Relaxed structures: Fm-3m Cu(111) on P63/mmc Li3As(0001)

3 cells of Cu(111) on 1 of Li3As(0001), with [11-2] along [11-20]; the film is strained by −0.6% and −0.6% in the plane and +0.4% along its normal. The learned potential PET-MAD placed the film on the substrate, for up to three pairs of terminations. DFT then relaxed up to 6 Å on each side of the interface, with the rest of the substrate held and the rest of the film rigid, and the same atoms of each slab alone.

The interface (As6Cu18Li18), relaxed in r2SCAN+rVV10:
42
Lattice="4.3449 0 0 -2.1725 3.7628 0 0 0 48" pbc="T T F"
Li 2.174 1.254 7.192
As 0 2.508 8.338
Li 2.172 3.762 8.455
Li 2.169 1.252 9.683
Li -0.004 2.509 10.944
Li 0 0 12.223
As 2.173 1.254 12.223
Li 0 2.509 13.507
Li 2.173 1.254 14.813
Li 0 0 16.097
As 0 2.509 16.097
Li 2.173 1.254 17.381
Li 0 2.509 18.687
Li 0 0 19.971
As 2.173 1.254 19.971
Li 0 2.509 21.256
Li 2.173 1.254 22.561
Li 0 0 23.845
As 0 2.509 23.845
Li 2.167 1.251 25.12
Li -0.019 2.511 26.366
As 2.109 1.274 27.764
Li 4.271 0.033 28.096
Li -0.12 2.557 28.695
Cu 2.805 0.634 30.467
Cu -1.553 3.123 30.713
Cu 0.662 1.839 30.756
Cu -0.102 0.625 32.706
Cu 2.109 1.871 32.736
Cu -0.068 3.16 32.683
Cu 1.367 0.627 34.756
Cu -0.792 1.888 34.76
Cu 1.369 3.14 34.76
Cu 2.827 0.641 36.815
Cu 0.654 1.895 36.815
Cu -1.518 3.15 36.815
Cu -0.073 0.634 38.855
Cu 2.099 1.889 38.855
Cu -0.073 3.143 38.855
Cu 1.376 0.635 40.892
Cu -0.797 1.889 40.892
Cu 1.376 3.143 40.892

The strained slab of Fm-3m Cu(111) alone (Cu18), relaxed in r2SCAN+rVV10:
18
Lattice="4.3449 0 0 -2.1725 3.7628 0 0 0 24" pbc="T T F"
Cu 2.818 0.619 6.904
Cu 0.646 1.874 6.904
Cu -1.527 3.128 6.904
Cu -0.079 0.619 8.94
Cu 2.094 1.873 8.94
Cu -0.079 3.128 8.94
Cu 1.37 0.619 10.979
Cu -0.802 1.873 10.979
Cu 1.37 3.127 10.979
Cu 2.821 0.62 13.019
Cu 0.649 1.874 13.019
Cu -1.524 3.128 13.019
Cu -0.079 0.613 15.059
Cu 2.094 1.867 15.059
Cu -0.079 3.122 15.059
Cu 1.37 0.613 17.096
Cu -0.802 1.868 17.096
Cu 1.37 3.122 17.096
